Relaxed structures: I41/a CaWO4(001) on C2/c BiVO4(010)

1 cell of CaWO4(001) on 1 of BiVO4(010), with [010] along [001]; the film is strained by −2.0% and −2.1% in the plane and +1.4% along its normal. The learned potential PET-MAD placed the film on the substrate, for up to three pairs of terminations. DFT then relaxed up to 6 Å on each side of the interface, with the rest of the substrate held and the rest of the film rigid, and the same atoms of each slab alone.

The interface (8 Bi, 7 Ca, 60 O, 8 V and 7 W atoms), relaxed in r2SCAN+rVV10:
90
Lattice="5.1104 0 0 0.0016 5.1177 0 0 0 56" pbc="T T F"
O 2.017 1.145 6.932
O 0.517 3.979 6.937
V 1.276 0.001 7.874
Bi 3.841 2.563 7.908
O 5.075 0.831 8.78
O 2.606 4.291 8.761
O 2.585 1.801 9.72
O 5.09 3.321 9.713
V 1.279 2.558 10.615
Bi 3.837 5.117 10.617
O 0.594 1.327 11.561
O 1.96 3.794 11.555
O 3.12 1.288 12.663
O 4.547 3.829 12.663
Bi 1.278 0 13.58
V 3.834 2.559 13.585
O 0 1.835 14.501
O 2.557 3.282 14.501
O 2.556 0.724 15.54
O 0.001 4.394 15.54
V 3.833 0 16.456
Bi 1.278 2.559 16.461
O 4.546 1.271 17.377
O 3.121 3.847 17.377
O 1.991 1.271 18.445
O 0.566 3.847 18.445
V 1.278 0 19.367
Bi 3.834 2.559 19.362
O 0.001 0.724 20.283
O 2.556 4.394 20.283
O 2.555 1.835 21.322
O 0.001 3.282 21.322
Bi 3.833 0 22.243
V 1.278 2.559 22.238
O 0.565 1.288 23.16
O 1.992 3.83 23.16
O 3.122 1.291 24.224
O 4.545 3.824 24.226
V 3.834 2.557 25.142
Bi 1.279 5.115 25.151
O 0.002 1.83 26.05
O 2.554 3.281 26.051
O 2.574 0.735 27.101
O 5.094 4.368 27.102
Bi 1.278 2.552 27.981
V 3.834 5.11 28.036
O 4.591 1.216 28.966
O 3.075 3.888 28.966
O 2.045 1.286 29.97
O 0.51 3.813 29.967
Ca 3.833 2.548 30.888
W 1.279 5.107 30.928
O 0.001 0.771 31.893
O 2.552 4.317 31.893
O 2.511 1.745 32.807
O 0.04 3.341 32.81
W 1.275 2.541 33.815
Ca 3.831 5.1 33.778
O 0.45 1.272 34.769
O 2.105 3.804 34.773
O 2.986 1.319 35.642
O 4.678 3.758 35.64
W 3.833 2.54 36.635
Ca 1.279 5.099 36.637
O 5.059 1.701 37.624
O 2.619 3.392 37.632
O 2.62 0.833 38.493
O 5.058 4.261 38.499
Ca 1.278 2.541 39.489
W 3.833 5.099 39.492
O 4.677 1.202 40.486
O 2.988 3.875 40.483
O 2.122 1.2 41.347
O 0.432 3.877 41.349
Ca 3.833 2.54 42.344
W 1.278 5.099 42.343
O 0.063 0.833 43.34
O 2.505 4.26 43.332
O 2.533 1.72 44.239
O 0.032 3.372 44.236
W 1.278 2.54 45.206
Ca 3.835 5.1 45.237
O 0.434 1.307 46.181
O 2.122 3.774 46.18
O 2.951 1.257 47.127
O 4.714 3.824 47.13
W 3.831 2.541 48.046
Ca 1.278 5.101 48.03
O 4.996 1.666 49.038
O 2.659 3.414 49.035

The strained slab of I41/a CaWO4(001) alone (7 Ca, 28 O and 7 W atoms), relaxed in r2SCAN+rVV10:
42
Lattice="5.1104 0 0 0.0016 5.1177 0 0 0 33.6" pbc="T T F"
O 2.143 1.137 7.279
O 0.407 3.944 7.279
Ca 3.834 2.537 8.277
W 1.278 5.097 8.287
O 5.109 0.873 9.204
O 2.56 4.202 9.197
O 2.507 1.679 10.113
O 0.052 3.394 10.113
W 1.277 2.534 11.091
Ca 3.833 5.093 11.076
O 0.447 1.288 12.065
O 2.109 3.776 12.068
O 2.987 1.311 12.954
O 4.679 3.751 12.951
W 3.834 2.533 13.947
Ca 1.28 5.092 13.948
O 5.061 1.693 14.936
O 2.62 3.384 14.944
O 2.621 0.826 15.804
O 5.059 4.254 15.811
Ca 1.279 2.534 16.8
W 3.834 5.092 16.803
O 4.678 1.194 17.797
O 2.989 3.868 17.794
O 2.123 1.192 18.659
O 0.433 3.87 18.661
Ca 3.834 2.533 19.656
W 1.279 5.091 19.654
O 2.506 4.252 20.643
O 0.064 0.826 20.651
O 0.033 3.364 21.547
O 2.534 1.712 21.551
W 1.279 2.533 22.517
Ca 3.836 5.093 22.549
O 0.435 1.299 23.492
O 2.123 3.767 23.491
O 2.952 1.25 24.439
O 4.715 3.817 24.441
Ca 1.278 5.093 25.341
W 3.832 2.534 25.358
O 4.997 1.659 26.349
O 2.66 3.406 26.347

The interface (8 Bi, 7 Ca, 60 O, 8 V and 7 W atoms), relaxed in r2SCAN+rVV10:
90
Lattice="5.1104 0 0 0.0016 5.1177 0 0 0 56" pbc="T T F"
O 2.406 1.825 6.925
O 0.123 3.327 6.954
V 1.275 2.559 7.881
Bi 3.843 5.098 7.912
O 0.452 1.229 8.767
O 2.111 3.873 8.778
O 3.075 1.259 9.723
O 4.592 3.86 9.724
Bi 1.28 0.001 10.627
V 3.83 2.558 10.623
O 5.068 1.871 11.563
O 2.597 3.245 11.568
O 2.556 0.724 12.655
O 0.001 4.394 12.655
V 3.833 0 13.571
Bi 1.278 2.559 13.576
O 4.546 1.271 14.493
O 3.121 3.847 14.493
O 1.991 1.271 15.56
O 0.566 3.847 15.56
V 1.278 0 16.482
Bi 3.834 2.559 16.477
O 0.001 0.724 17.398
O 2.556 4.394 17.398
O 2.555 1.835 18.437
O 0.001 3.282 18.437
Bi 3.833 0 19.358
V 1.278 2.559 19.353
O 0.565 1.288 20.275
O 1.992 3.83 20.275
O 3.12 1.288 21.342
O 4.547 3.829 21.342
Bi 1.278 0 22.259
V 3.834 2.559 22.264
O 0 1.835 23.18
O 2.557 3.282 23.18
O 2.558 0.738 24.204
O 5.11 4.379 24.202
Bi 1.28 2.557 25.113
V 3.835 5.116 25.119
O 4.566 1.253 26.028
O 3.104 3.862 26.028
O 2.047 1.198 27.128
O 0.515 3.918 27.13
Bi 3.838 2.556 28.075
V 1.283 5.116 28.062
O 0.15 0.908 29.025
O 2.419 4.205 29.02
O 2.947 1.45 29.956
O 4.728 3.66 29.955
W 3.835 5.111 30.656
Ca 1.278 2.548 31.032
O 5.035 0.703 31.761
O 2.631 4.397 31.755
O 2.569 1.802 32.882
O 5.099 3.296 32.882
Ca 1.28 5.107 33.754
W 3.834 2.548 33.88
O 4.662 1.25 34.796
O 3.007 3.848 34.794
O 2.124 1.328 35.662
O 0.434 3.768 35.665
W 1.28 2.547 36.658
Ca 3.836 5.105 36.659
O 2.507 3.386 37.647
O 0.066 1.695 37.655
O 2.504 0.825 38.522
O 0.069 4.253 38.515
Ca 3.836 2.545 39.511
W 1.28 5.105 39.514
O 0.434 1.212 40.505
O 2.125 3.885 40.508
O 2.989 1.209 41.372
O 4.68 3.887 41.37
Ca 1.28 2.546 42.367
W 3.836 5.105 42.365
O 5.061 0.827 43.354
O 2.622 4.254 43.362
O 2.589 1.715 44.258
O 5.091 3.367 44.261
W 3.836 2.546 45.228
Ca 1.282 5.104 45.26
O 4.679 1.312 46.202
O 2.992 3.78 46.203
O 0.399 3.829 47.15
O 2.16 1.262 47.152
W 1.278 2.545 48.069
Ca 3.835 5.104 48.052
O 0.106 1.673 49.058
O 2.443 3.421 49.06
